Relaxed point defects in Rb3BiBr6 (Pnma)

Each is one defect in a periodic cell, named by the atoms that it adds and removes. Nearby atoms may have rearranged, and its site needn't be the most stable one. Unless it was free, the lattice is the bulk crystal's, which may come from another functional.

Br in place of one Bi atom (Bi15Br97Rb48, charge +1, atomic moments summing to 0.8 μB), relaxed in r2SCAN+rVV10:
160
Lattice="-13.1658 0 8.3971 -13.1658 0 -8.3971 0 -26.7087 0" pbc="T T T"
Bi -13.135 -13.355 -8.347
Rb -13.011 -22.497 -7.817
Rb -12.991 -17.555 -7.799
Br -14.919 -6.674 -7.205
Br -14.631 -11.543 -6.77
Br -14.651 -1.774 -6.816
Br -12.137 -25.378 -5.969
Br -16.244 -22.087 -5.989
Br -11.74 -4.542 -5.96
Br -16.233 -17.901 -5.89
Br -12.092 -14.667 -5.926
Br -11.727 -8.846 -5.929
Br -12.824 -20.034 -5.471
Rb -15.247 -4.264 -4.756
Rb -15.461 -25.501 -4.73
Rb -15.471 -14.527 -4.686
Rb -15.251 -9.045 -4.745
Bi -15.412 -20.036 -4.164
Bi -19.75 -13.312 -4.186
Br -17.483 -11.635 -4.192
Bi -10.968 -6.675 -4.245
Br -17.513 -1.673 -4.198
Br -8.776 -24.957 -4.07
Bi -6.539 -13.445 -4.078
Rb -11.223 -22.51 -3.78
Rb -11.343 -17.503 -3.791
Rb -10.956 -12.046 -3.631
Rb -6.782 -9.179 -3.571
Rb -19.88 -9.099 -3.574
Rb -19.916 -4.196 -3.561
Rb -6.739 -4.234 -3.578
Rb -10.871 -1.234 -3.637
Br -8.524 -15.557 -3.397
Br -4.833 -20.061 -2.953
Br -18.024 -20.02 -3.019
Br -13.569 -6.662 -2.992
Br -4.917 -24.963 -2.695
Br -18.203 -24.843 -2.746
Br -18.216 -15.152 -2.661
Br -4.809 -15.129 -2.611
Br -14.543 -22.149 -2.457
Br -14.523 -18.001 -2.363
Br -14.177 -12.003 -2.387
Br -10.202 -8.773 -2.416
Br -10.195 -4.561 -2.442
Br -14.14 -1.32 -2.414
Br -8.182 -22.666 -1.98
Br -21.172 -22.112 -1.81
Br -8.374 -17.92 -1.775
Br -20.642 -11.976 -1.762
Br -16.805 -8.78 -1.75
Br -3.633 -8.829 -1.766
Br -16.82 -4.572 -1.762
Br -3.615 -4.559 -1.761
Br -7.478 -1.321 -1.775
Br -20.709 -1.219 -1.834
Br -21.161 -17.869 -1.741
Br -7.49 -12.07 -1.726
Br -11.67 -24.912 -1.582
Br -11.663 -15.097 -1.546
Br -11.2 -20.055 -1.212
Br -20.191 -6.687 -1.169
Br -6.98 -6.686 -1.208
Rb -17.648 -22.453 -0.596
Rb -4.583 -22.524 -0.578
Rb -17.628 -17.624 -0.582
Rb -4.371 -17.62 -0.565
Rb -13.33 -9.099 -0.6
Rb -13.308 -4.219 -0.615
Rb -17.433 -1.215 -0.568
Rb -17.412 -12.123 -0.548
Rb -4.218 -1.231 -0.49
Rb -4.234 -12.097 -0.403
Br -8.841 -19.996 -0.235
Br -24.036 -11.696 -0.077
Br -24.057 -1.674 -0.053
Bi -26.299 -26.68 0.003
Br -15.434 -25.021 0.009
Bi -21.928 -20.02 -0.045
Br -15.424 -15.04 0.044
Bi -13.195 -13.301 0.015
Br -10.943 -11.596 -0.044
Bi -17.589 -6.673 0.05
Bi -4.377 -6.687 0.033
Br -10.907 -1.691 -0.049
Bi -13.174 -0.014 -0.013
Br -2.229 -24.983 0.099
Br -2.228 -15.053 0.189
Rb -21.952 -14.674 0.174
Rb -8.894 -25.474 0.421
Rb -22.055 -25.477 0.484
Rb -13.01 -22.521 0.621
Rb -8.979 -14.44 0.622
Rb -21.754 -9.206 0.62
Rb -8.662 -9.053 0.582
Rb -21.825 -4.26 0.584
Rb -8.647 -4.272 0.559
Rb -12.918 -17.497 0.686
Br -6.505 -19.95 0.878
Br -19.3 -20.056 1.143
Br -14.954 -6.667 1.2
Br -14.73 -1.812 1.538
Br -9.505 -22.131 1.567
Br -14.764 -11.513 1.566
Br -5.635 -25.387 1.714
Br -22.657 -22.167 1.741
Br -5.157 -8.817 1.749
Br -18.806 -25.438 1.78
Br -22.637 -17.876 1.798
Br -9.611 -17.584 1.838
Br -5.687 -14.63 1.798
Br -18.335 -8.828 1.781
Br -5.156 -4.576 1.769
Br -18.348 -4.529 1.76
Br -18.864 -14.737 1.857
Br -12.211 -25.403 2.385
Br -16.109 -22.16 2.425
Br -16.083 -17.919 2.425
Br -12.211 -14.535 2.429
Br -11.747 -4.557 2.447
Br -11.755 -8.813 2.483
Br -8.142 -1.792 2.638
Br -21.418 -11.833 2.721
Br -8.153 -11.513 2.684
Br -21.352 -1.742 2.675
Br -12.767 -20.043 2.982
Br -21.515 -6.698 2.994
Br -8.351 -6.662 3.015
Rb -19.518 -22.512 3.516
Rb -6.485 -22.446 3.485
Rb -19.459 -17.669 3.537
Rb -6.57 -17.531 3.536
Rb -15.451 -25.531 3.606
Rb -15.443 -14.542 3.612
Rb -15.216 -4.29 3.639
Rb -15.252 -9.048 3.654
Br -8.841 -24.951 4.028
Bi -6.589 -26.672 4.135
Bi -15.344 -20.051 4.233
Br -17.581 -11.702 4.184
Bi -10.966 -6.67 4.189
Br -17.48 -1.735 4.213
Bi -19.681 -0.046 4.213
Br -8.865 -14.949 4.338
Rb -11.057 -22.426 4.694
Rb -10.895 -12.043 4.721
Rb -10.841 -1.181 4.713
Rb -11.097 -17.628 4.77
Br -13.567 -6.677 5.434
Br -14.561 -17.908 5.947
Br -14.59 -22.174 5.952
Br -10.182 -8.766 6.011
Br -10.204 -4.53 5.965
Br -14.124 -1.258 6.015
Br -14.168 -12.081 6.065
Br -11.599 -24.881 6.821
Br -11.702 -15.166 6.825
Br -11.383 -20.036 7.196
Rb -13.281 -9.14 7.796
Rb -13.301 -4.196 7.776

Br in place of one Bi atom (Bi15Br97Rb48, charge -1, atomic moments summing to 0.8 μB), loosely relaxed in r2SCAN+rVV10:
160
Lattice="-13.1658 0 8.3971 -13.1658 0 -8.3971 0 -26.7087 0" pbc="T T T"
Rb -13.007 -22.736 -7.825
Rb -13.067 -17.614 -7.82
Br -15.031 -6.852 -7.137
Br -14.751 -11.577 -6.873
Br -14.773 -1.943 -6.883
Br -11.813 -4.768 -6.085
Br -16.164 -17.902 -5.989
Br -12.243 -14.683 -5.991
Br -16.121 -22.141 -5.934
Br -11.747 -8.931 -5.898
Br -12.165 -25.021 -5.615
Br -12.796 -20.06 -5.465
Rb -15.401 -25.604 -5.167
Rb -15.495 -14.618 -4.713
Rb -15.192 -9.201 -4.678
Rb -15.266 -4.379 -4.744
Br -17.435 -1.745 -4.366
Br -8.864 -15.054 -4.262
Br -8.733 -24.937 -4.208
Bi -15.361 -20.024 -4.174
Bi -10.98 -6.735 -4.229
Br -17.5 -11.681 -4.137
Rb -11.104 -17.667 -3.68
Rb -10.846 -12.133 -3.674
Rb -10.909 -0.899 -3.673
Rb -11.19 -22.484 -3.643
Rb -6.741 -9.164 -3.565
Rb -19.894 -9.132 -3.565
Rb -19.931 -4.157 -3.535
Rb -6.74 -4.184 -3.495
Br -17.998 -20.032 -3.007
Br -4.795 -20.006 -3.025
Br -13.583 -6.727 -2.967
Br -17.991 -24.917 -2.827
Br -4.976 -24.813 -2.85
Br -18.227 -15.166 -2.677
Br -5.042 -15.178 -2.682
Br -14.572 -17.806 -2.521
Br -10.249 -4.551 -2.509
Br -14.103 -12.027 -2.429
Br -10.207 -8.827 -2.397
Br -14.151 -1.224 -2.402
Br -14.616 -22.013 -2.322
Br -7.986 -22.098 -1.824
Br -8.003 -17.855 -1.768
Br -21.153 -17.84 -1.806
Br -20.709 -12.052 -1.774
Br -7.549 -12.089 -1.791
Br -3.658 -8.855 -1.781
Br -16.811 -8.793 -1.757
Br -20.7 -1.232 -1.814
Br -7.457 -1.179 -1.832
Br -21.136 -22.184 -1.726
Br -3.714 -4.649 -1.723
Br -16.848 -4.519 -1.729
Br -11.621 -15.158 -1.58
Br -11.591 -24.845 -1.41
Br -11.393 -20.021 -1.199
Br -20.2 -6.664 -1.203
Br -7.062 -6.712 -1.193
Rb -13.323 -4.181 -0.679
Rb -4.462 -22.509 -0.553
Rb -17.643 -17.629 -0.629
Rb -4.505 -17.639 -0.592
Rb -13.306 -9.138 -0.581
Rb -17.39 -1.074 -0.593
Rb -4.144 -1.083 -0.645
Rb -17.685 -22.523 -0.547
Rb -17.441 -12.124 -0.522
Rb -4.291 -12.149 -0.54
Br -2.227 -25.026 -0.188
Bi -21.902 -19.975 -0.062
Bi -8.763 -20.03 -0.08
Br -10.907 -1.7 -0.079
Bi -13.195 -26.698 0.045
Br -2.287 -15.052 0.032
Br -15.439 -15.022 -0.002
Bi -13.164 -13.362 -0.019
Bi -0.019 -13.384 -0.003
Br -24.09 -11.682 -0.036
Br -10.907 -11.667 -0.013
Br -15.403 -24.982 0.136
Bi -4.47 -6.783 0.062
Bi -17.588 -6.666 0.052
Rb -8.882 -25.531 0.517
Rb -22.326 -25.063 0.514
Rb -22.072 -14.567 0.506
Rb -8.919 -14.605 0.513
Rb -8.697 -4.254 0.537
Rb -13.029 -17.578 0.575
Rb -21.842 -9.091 0.571
Rb -8.696 -9.072 0.61
Rb -21.868 -4.276 0.575
Rb -13.002 -22.5 0.676
Br -23.826 -1.37 1.072
Br -19.278 -19.991 1.153
Br -6.158 -20.036 1.164
Br -14.964 -6.667 1.192
Br -14.71 -11.557 1.536
Br -14.727 -1.894 1.464
Br -19.008 -25.37 1.57
Br -5.615 -25.422 1.705
Br -9.496 -22.144 1.726
Br -22.698 -17.857 1.706
Br -5.25 -8.962 1.714
Br -18.368 -8.838 1.736
Br -9.541 -17.908 1.752
Br -18.816 -14.655 1.762
Br -5.66 -14.627 1.775
Br -5.216 -4.726 1.846
Br -18.377 -4.622 1.827
Br -22.657 -21.91 1.877
Br -16.133 -17.861 2.357
Br -12.233 -14.668 2.386
Br -11.769 -4.593 2.412
Br -12.188 -25.424 2.454
Br -16.076 -22.139 2.496
Br -11.748 -8.791 2.483
Br -8.128 -1.803 2.644
Br -21.311 -11.55 2.658
Br -8.175 -11.535 2.689
Br -21.294 -1.897 2.766
Br -12.731 -20.005 2.982
Br -21.526 -6.698 3.025
Br -8.387 -6.644 3.054
Rb -19.557 -22.454 3.507
Rb -6.362 -22.499 3.542
Rb -19.621 -17.578 3.548
Rb -6.446 -17.579 3.531
Rb -15.314 -9.1 3.605
Rb -15.485 -14.605 3.664
Rb -15.263 -4.26 3.665
Bi -6.506 -26.696 4.137
Bi -19.678 -26.637 4.099
Br -8.722 -24.981 4.098
Br -8.866 -15.036 4.141
Bi -15.356 -19.943 4.183
Bi -19.765 -13.375 4.184
Bi -6.607 -13.352 4.196
Br -17.501 -11.69 4.216
Bi -11.008 -6.652 4.197
Br -17.48 -1.708 4.178
Rb -10.884 -1.142 4.652
Rb -14.809 -25.078 4.8
Rb -10.974 -22.418 4.763
Rb -11.084 -17.627 4.75
Rb -10.861 -12.144 4.752
Br -13.64 -6.765 5.37
Br -14.285 -1.589 5.837
Br -14.579 -17.747 5.851
Br -14.127 -12.082 5.973
Br -10.226 -8.782 5.993
Br -10.375 -4.458 6.031
Br -14.516 -21.867 6.059
Br -11.688 -25.032 6.577
Br -11.617 -15.174 6.856
Br -11.359 -20.043 7.21
Rb -13.321 -9.186 7.788
Rb -13.551 -4.433 7.779
Br -12.564 -1.234 7.914

Br in place of one Bi atom (Bi15Br97Rb48, charge -3, atomic moments summing to 0.7 μB), relaxed in r2SCAN+rVV10:
160
Lattice="-13.1658 0 8.3971 -13.1658 0 -8.3971 0 -26.7087 0" pbc="T T T"
Rb -13.052 -22.766 -7.785
Rb -13.092 -17.562 -7.789
Br -15.035 -6.661 -7.162
Br -14.909 -1.914 -6.997
Br -14.766 -11.534 -6.875
Br -16.186 -17.85 -5.986
Br -12.254 -14.632 -5.998
Br -16.151 -22.075 -5.931
Br -11.924 -9.291 -5.558
Br -12.24 -25.011 -5.489
Br -12.804 -20.03 -5.446
Br -11.607 -3.671 -5.411
Rb -15.481 -25.838 -5.233
Rb -15.35 -9.052 -4.811
Rb -15.323 -4.139 -4.792
Rb -15.5 -14.58 -4.726
Bi -11.003 -6.696 -4.601
Br -8.879 -14.965 -4.254
Bi -19.786 -26.699 -4.161
Bi -15.386 -19.997 -4.167
Br -17.508 -11.67 -4.167
Br -8.712 -24.861 -4.063
Br -17.615 -1.763 -4.038
Rb -10.838 -12.024 -3.711
Rb -11.177 -22.461 -3.64
Rb -11.132 -17.629 -3.644
Rb -19.898 -9.116 -3.621
Rb -6.665 -9.085 -3.587
Rb -10.886 -0.828 -3.621
Rb -19.981 -4.188 -3.545
Rb -6.77 -4.084 -3.538
Br -13.59 -6.619 -3.237
Br -18.019 -19.986 -3.008
Br -4.82 -19.955 -3.038
Br -18.031 -24.892 -2.828
Br -18.235 -15.142 -2.696
Br -5.068 -15.127 -2.688
Br -14.59 -17.737 -2.516
Br -14.129 -12.029 -2.46
Br -10.174 -8.584 -2.525
Br -10.232 -4.772 -2.485
Br -14.158 -1.143 -2.433
Br -14.655 -21.936 -2.276
Br -21.149 -21.956 -1.862
Br -8.002 -21.995 -1.832
Br -8.034 -17.792 -1.753
Br -20.71 -12.051 -1.82
Br -7.527 -11.992 -1.818
Br -16.771 -8.807 -1.799
Br -3.61 -8.788 -1.787
Br -3.727 -4.663 -1.848
Br -7.31 -1.114 -1.803
Br -21.186 -17.732 -1.723
Br -16.838 -4.577 -1.745
Br -20.809 -1.239 -1.676
Br -11.641 -15.132 -1.563
Br -11.582 -24.778 -1.345
Br -11.429 -19.993 -1.167
Br -20.153 -6.707 -1.222
Br -7.043 -6.656 -1.228
Rb -3.854 -1.124 -0.939
Rb -13.254 -9.024 -0.769
Rb -13.3 -4.191 -0.842
Rb -17.784 -22.53 -0.551
Rb -4.572 -22.504 -0.594
Rb -17.635 -17.595 -0.615
Rb -4.52 -17.59 -0.591
Rb -17.476 -12.024 -0.487
Rb -4.289 -12.037 -0.531
Rb -17.492 -1.036 -0.503
Br -10.91 -11.604 -0.158
Br -10.926 -1.705 -0.181
Br -2.372 -24.9 -0.105
Bi -8.794 -19.982 -0.051
Bi -13.186 -13.285 -0.053
Br -24.055 -11.664 -0.054
Bi -13.223 -26.692 0.036
Bi -21.957 -19.955 -0.049
Br -2.297 -14.981 0.013
Br -15.463 -14.943 0.027
Bi -0.023 -13.304 -0.007
Bi -17.554 -6.685 0.033
Bi -4.456 -6.666 0.02
Br -15.433 -24.963 0.154
Rb -22.089 -14.576 0.484
Rb -8.937 -14.537 0.491
Rb -8.714 -9.033 0.51
Rb -21.77 -4.217 0.525
Rb -8.655 -4.177 0.518
Rb -8.953 -25.628 0.643
Rb -13.06 -17.521 0.595
Rb -21.966 -8.95 0.583
Br -24.321 -1.991 0.61
Rb -13.03 -22.509 0.736
Br -24.339 -6.499 0.795
Rb -22.636 -25.624 0.87
Br -14.912 -6.68 1.115
Br -6.181 -19.983 1.178
Br -19.324 -19.93 1.154
Br -14.749 -1.971 1.301
Br -19.168 -25.285 1.493
Br -14.692 -11.438 1.468
Br -5.681 -14.64 1.739
Br -18.31 -8.894 1.709
Br -5.244 -8.921 1.661
Br -5.69 -25.532 1.784
Br -9.513 -22.089 1.752
Br -22.669 -22.02 1.762
Br -22.743 -17.834 1.775
Br -9.573 -17.836 1.764
Br -18.838 -14.616 1.752
Br -18.331 -4.659 1.816
Br -5.273 -4.625 1.78
Br -11.734 -4.725 2.232
Br -16.114 -21.968 2.386
Br -16.148 -17.771 2.396
Br -12.236 -14.582 2.379
Br -11.759 -8.855 2.414
Br -12.199 -25.468 2.48
Br -21.264 -11.477 2.607
Br -8.166 -11.528 2.608
Br -21.316 -1.744 2.743
Br -8.295 -1.797 2.78
Br -8.344 -6.68 2.946
Br -12.735 -19.957 2.996
Br -21.407 -6.656 3.076
Rb -6.359 -22.522 3.508
Rb -19.599 -22.422 3.464
Rb -6.488 -17.556 3.568
Rb -19.651 -17.524 3.558
Rb -15.214 -9.019 3.624
Rb -15.172 -4.247 3.612
Rb -15.461 -14.548 3.714
Br -17.494 -1.659 3.947
Bi -19.646 -26.592 4.067
Br -8.892 -14.996 4.134
Bi -10.966 -6.667 4.122
Br -8.789 -24.902 4.16
Bi -15.367 -19.914 4.187
Bi -19.764 -13.299 4.161
Bi -6.616 -13.329 4.163
Br -17.46 -11.663 4.206
Rb -10.874 -12.069 4.69
Rb -11.045 -22.451 4.835
Rb -11.08 -17.609 4.784
Rb -14.597 -25.313 5.061
Rb -10.842 -1.07 5.058
Br -17.96 -24.704 5.336
Br -13.538 -6.687 5.403
Br -14.02 -1.848 5.566
Br -10.172 -4.513 5.831
Br -14.588 -17.715 5.886
Br -10.13 -8.853 5.865
Br -14.566 -21.89 6.003
Br -14.104 -11.97 5.993
Br -11.674 -24.97 6.813
Br -11.656 -15.131 6.842
Br -11.421 -19.995 7.236
Rb -13.17 -9.007 7.914
Rb -13.397 -4.156 7.851

Rb in place of one Br atom (Bi16Br95Rb49, charge +2), relaxed in r2SCAN+rVV10:
160
Lattice="-13.1658 0 8.3971 -13.1658 0 -8.3971 0 -26.7087 0" pbc="T T T"
Rb -13.016 -22.466 -7.759
Rb -13.03 -17.503 -7.724
Br -14.892 -6.74 -7.266
Br -14.681 -11.105 -6.968
Br -14.733 -1.809 -6.92
Br -12.225 -25.388 -5.993
Br -16.125 -17.91 -5.978
Br -11.744 -4.507 -5.974
Br -16.102 -22.145 -5.942
Br -12.167 -14.275 -5.911
Br -12.746 -20.006 -5.397
Rb -11.864 -10.812 -5.294
Rb -15.509 -25.5 -4.778
Rb -15.83 -8.857 -4.783
Rb -15.253 -4.226 -4.827
Rb -15.406 -14.806 -4.443
Br -8.724 -15.181 -4.259
Bi -19.747 -26.684 -4.19
Br -8.806 -24.984 -4.237
Bi -15.345 -20.034 -4.16
Bi -6.558 -13.337 -4.168
Br -17.392 -11.779 -4.189
Bi -10.948 -6.487 -4.225
Br -17.514 -1.718 -4.2
Rb -19.933 -9.148 -3.664
Rb -6.634 -4.222 -3.677
Rb -10.87 -1.012 -3.686
Rb -11.095 -22.428 -3.636
Rb -11.012 -17.719 -3.566
Rb -6.748 -9.148 -3.567
Rb -19.934 -4.169 -3.615
Br -13.6 -6.775 -3.142
Br -17.969 -20.037 -2.999
Br -4.82 -20.03 -2.954
Rb -10.418 -12.715 -2.888
Br -18.171 -24.901 -2.655
Br -5.039 -24.921 -2.665
Br -10.353 -8.991 -2.718
Br -18.296 -15.187 -2.581
Br -5.018 -15.089 -2.641
Br -14.558 -17.857 -2.47
Br -13.815 -12.087 -2.515
Br -10.246 -4.624 -2.456
Br -14.131 -1.269 -2.479
Br -14.567 -22.102 -2.391
Br -3.628 -8.761 -1.883
Br -16.778 -4.611 -1.86
Br -21.165 -22.093 -1.77
Br -8.001 -22.118 -1.765
Br -20.689 -12.025 -1.783
Br -3.629 -4.554 -1.77
Br -7.517 -1.376 -1.799
Br -20.692 -1.293 -1.763
Br -7.978 -17.85 -1.669
Br -21.2 -17.82 -1.693
Br -7.412 -12.053 -1.644
Br -16.854 -8.911 -1.646
Br -11.582 -24.881 -1.523
Br -11.579 -15.379 -1.31
Br -20.124 -6.657 -1.28
Br -7.018 -6.642 -1.282
Br -11.393 -20.055 -1.147
Rb -13.431 -4.18 -0.692
Rb -17.664 -17.697 -0.561
Rb -17.411 -12.253 -0.625
Rb -13.346 -9.184 -0.625
Rb -17.408 -1.155 -0.599
Rb -4.247 -1.127 -0.59
Rb -4.533 -22.452 -0.536
Rb -17.668 -22.437 -0.543
Rb -4.522 -17.594 -0.542
Rb -4.267 -12.031 -0.401
Br -10.92 -1.777 -0.187
Br -24.121 -11.375 -0.073
Br -15.376 -24.993 0.039
Br -2.247 -24.984 0.023
Bi -21.966 -20.009 -0.025
Bi -8.763 -20.04 0.002
Br -15.435 -15.071 -0.044
Bi -0.047 -13.208 -0.024
Bi -4.397 -6.691 -0.048
Bi -17.548 -6.629 0.012
Br -24.097 -1.711 -0.014
Bi -13.151 -0.002 -0.038
Bi -13.167 -13.436 0.076
Br -2.245 -14.885 0.239
Br -10.901 -11.743 0.273
Rb -21.33 -9.34 0.33
Rb -8.737 -9.092 0.447
Rb -21.732 -4.171 0.416
Rb -22.068 -25.485 0.542
Rb -22.022 -14.636 0.483
Rb -8.909 -25.534 0.56
Rb -8.541 -4.182 0.552
Rb -12.986 -22.505 0.684
Rb -13.11 -17.69 0.686
Rb -8.887 -14.731 0.707
Br -14.918 -6.65 1.14
Br -19.359 -20.033 1.212
Br -6.158 -20.022 1.227
Br -14.777 -11.59 1.478
Br -5.33 -8.9 1.546
Br -14.737 -1.803 1.471
Br -18.323 -4.463 1.648
Br -18.791 -25.444 1.784
Br -5.632 -25.417 1.789
Br -9.523 -22.171 1.77
Br -22.711 -22.133 1.758
Br -22.75 -17.881 1.782
Br -5.635 -14.722 1.842
Br -18.796 -14.552 1.811
Br -5.128 -4.666 1.792
Br -9.58 -17.969 1.87
Br -18.308 -8.668 1.874
Br -11.688 -4.598 2.258
Br -12.177 -25.491 2.388
Br -11.758 -8.836 2.441
Br -16.114 -22.107 2.467
Br -16.16 -17.89 2.464
Br -12.316 -14.693 2.485
Br -8.032 -11.54 2.604
Br -21.362 -1.852 2.711
Br -8.19 -1.759 2.678
Br -21.603 -11.508 2.877
Br -21.624 -6.748 2.851
Br -8.336 -6.683 2.909
Br -12.758 -20.03 3.076
Rb -15.223 -9.061 3.541
Rb -15.477 -25.474 3.647
Rb -19.581 -22.493 3.576
Rb -6.416 -22.492 3.577
Rb -19.557 -17.612 3.595
Rb -6.503 -17.62 3.631
Rb -15.555 -14.589 3.631
Rb -15.248 -4.204 3.583
Bi -10.947 -6.626 4.069
Br -8.817 -24.976 4.202
Br -8.897 -14.977 4.239
Bi -6.572 -13.385 4.186
Br -17.517 -11.616 4.196
Br -17.477 -1.695 4.211
Bi -19.751 -0.013 4.188
Bi -15.366 -20.015 4.293
Rb -10.858 -11.992 4.568
Rb -11.05 -22.395 4.794
Rb -11.16 -17.561 4.833
Rb -10.824 -1.122 4.8
Br -13.586 -6.572 5.252
Br -14.147 -12.051 5.916
Br -10.225 -4.51 5.864
Br -14.599 -22.129 5.993
Br -14.622 -17.812 5.999
Br -10.16 -8.687 5.962
Br -14.114 -1.254 5.951
Br -11.598 -24.879 6.863
Br -11.657 -15.007 6.931
Br -11.427 -19.984 7.227
Rb -13.371 -9.042 7.427
Rb -13.332 -4.163 7.683
Bi -13.166 -26.676 8.378

Rb in place of one Br atom (Bi16Br95Rb49, charge -2), relaxed in r2SCAN+rVV10:
160
Lattice="-13.1658 0 8.3971 -13.1658 0 -8.3971 0 -26.7087 0" pbc="T T T"
Rb -13.041 -22.472 -7.715
Rb -12.964 -17.232 -7.511
Br -14.847 -11.192 -6.932
Br -14.721 -1.817 -6.93
Br -11.845 -4.744 -6.118
Br -12.201 -25.439 -6.002
Br -16.126 -22.151 -5.909
Br -16.119 -17.874 -5.823
Br -12.777 -19.996 -5.353
Rb -11.921 -10.988 -5.38
Br -12.066 -14.919 -5.024
Rb -15.388 -14.365 -4.93
Rb -15.665 -8.811 -4.852
Rb -15.132 -4.334 -4.892
Rb -15.457 -25.479 -4.748
Bi -11.215 -7.145 -4.61
Bi -19.7 -26.683 -4.208
Br -8.845 -24.951 -4.193
Bi -19.701 -13.357 -4.169
Br -17.477 -11.617 -4.172
Br -17.431 -1.654 -4.227
Bi -15.362 -20.03 -4.078
Br -8.561 -15.316 -3.943
Rb -7.03 -4.31 -3.765
Rb -19.968 -9.11 -3.669
Rb -19.868 -4.174 -3.658
Rb -11.084 -22.363 -3.576
Rb -6.885 -9.16 -3.641
Rb -10.799 -1.083 -3.574
Rb -11.079 -17.683 -3.481
Br -13.736 -6.781 -3.08
Br -17.988 -20.049 -2.908
Br -4.811 -20.046 -2.864
Rb -10.397 -12.809 -2.854
Br -4.792 -15.123 -2.813
Br -18.141 -24.879 -2.662
Br -5.032 -24.889 -2.673
Br -18.022 -15.146 -2.713
Br -10.364 -9.366 -2.709
Br -13.838 -12.184 -2.47
Br -10.155 -4.14 -2.469
Br -14.573 -22.212 -2.412
Br -14.074 -1.173 -2.37
Br -14.614 -18.043 -2.222
Br -3.741 -8.659 -2.03
Br -16.797 -4.504 -1.924
Br -3.737 -4.519 -1.897
Br -20.644 -12.04 -1.752
Br -20.646 -1.27 -1.826
Br -7.491 -1.212 -1.808
Br -21.181 -22.212 -1.684
Br -21.172 -17.971 -1.728
Br -7.929 -17.989 -1.658
Br -7.211 -12.135 -1.673
Br -16.94 -8.844 -1.749
Br -7.99 -22.203 -1.645
Br -11.605 -24.767 -1.444
Br -7.112 -6.666 -1.303
Br -20.178 -6.61 -1.314
Br -24.586 -19.974 -1.063
Br -11.473 -15.449 -1.095
Rb -3.693 -12.073 -1.139
Br -11.375 -20.055 -1.041
Rb -13.281 -9.152 -0.79
Rb -13.101 -4.197 -0.831
Rb -17.409 -12.252 -0.644
Rb -4.257 -1.221 -0.588
Rb -17.696 -22.466 -0.492
Rb -4.524 -22.491 -0.482
Rb -17.753 -17.56 -0.476
Rb -4.514 -17.509 -0.468
Rb -17.398 -1.233 -0.54
Br -24.066 -11.391 -0.118
Bi -17.579 -6.574 -0.084
Bi -4.467 -6.65 -0.12
Br -24.068 -1.69 -0.149
Br -2.247 -25.017 0.046
Bi -21.954 -20.044 0.029
Bi -0.073 -13.221 -0.021
Bi -13.153 -26.617 0.064
Br -15.469 -24.975 0.118
Bi -8.736 -20.051 0.081
Br -15.428 -15.085 0.123
Br -2.321 -15.016 0.098
Bi -13.14 -13.43 0.091
Br -10.866 -1.483 0.151
Br -10.895 -11.752 0.315
Rb -21.47 -9.31 0.335
Rb -8.671 -9.148 0.417
Rb -8.64 -4.168 0.437
Rb -22.086 -25.49 0.523
Rb -8.839 -25.375 0.508
Rb -21.984 -4.379 0.606
Rb -13.09 -22.443 0.714
Rb -13.093 -17.651 0.826
Rb -8.887 -14.601 0.87
Rb -22.567 -14.501 0.995
Br -1.82 -6.736 0.965
Br -14.912 -6.525 0.956
Br -19.323 -20.057 1.246
Br -6.118 -20.032 1.281
Br -14.76 -11.453 1.264
Br -14.67 -1.795 1.512
Br -5.314 -8.771 1.601
Br -18.398 -4.425 1.603
Br -19.023 -14.681 1.66
Br -5.109 -4.516 1.681
Br -18.842 -25.328 1.754
Br -5.607 -25.333 1.768
Br -22.727 -22.171 1.817
Br -5.634 -14.678 1.834
Br -18.32 -8.592 1.76
Br -9.53 -22.159 1.877
Br -22.642 -17.983 1.894
Br -9.5 -17.976 1.921
Br -11.708 -8.547 2.176
Br -11.729 -4.374 2.392
Br -12.279 -25.289 2.513
Br -16.155 -22.108 2.513
Br -16.116 -17.887 2.57
Br -12.242 -14.69 2.561
Br -8.035 -1.764 2.608
Br -21.346 -1.716 2.564
Br -8.149 -11.559 2.734
Br -21.64 -6.967 2.723
Br -21.622 -11.659 2.852
Br -8.321 -6.603 2.86
Br -12.748 -20.047 3.144
Rb -15.256 -8.879 3.356
Rb -15.348 -4.281 3.506
Rb -19.615 -22.47 3.641
Rb -6.436 -22.485 3.645
Rb -19.468 -17.627 3.613
Rb -15.413 -14.238 3.592
Rb -15.525 -25.476 3.671
Rb -6.38 -17.566 3.657
Br -17.642 -11.544 3.79
Bi -10.93 -6.563 4.029
Br -17.538 -1.683 4.149
Bi -19.771 -26.689 4.164
Br -8.831 -25.033 4.177
Bi -19.693 -13.397 4.167
Br -8.777 -15.078 4.331
Bi -15.363 -20.027 4.376
Rb -10.877 -1.255 4.546
Rb -11.053 -22.397 4.858
Rb -11.133 -17.573 4.886
Rb -10.88 -12.216 4.878
Br -14.107 -11.415 5.029
Br -13.559 -6.57 5.239
Br -10.167 -8.693 5.81
Br -10.144 -4.481 5.872
Br -14.124 -1.251 5.927
Br -14.594 -22.214 6.008
Br -14.575 -18.008 6.179
Br -11.614 -24.863 6.878
Br -11.61 -15.102 6.907
Rb -13.369 -9.188 7.429
Rb -13.317 -4.214 7.674
Bi -13.152 -0.008 8.361
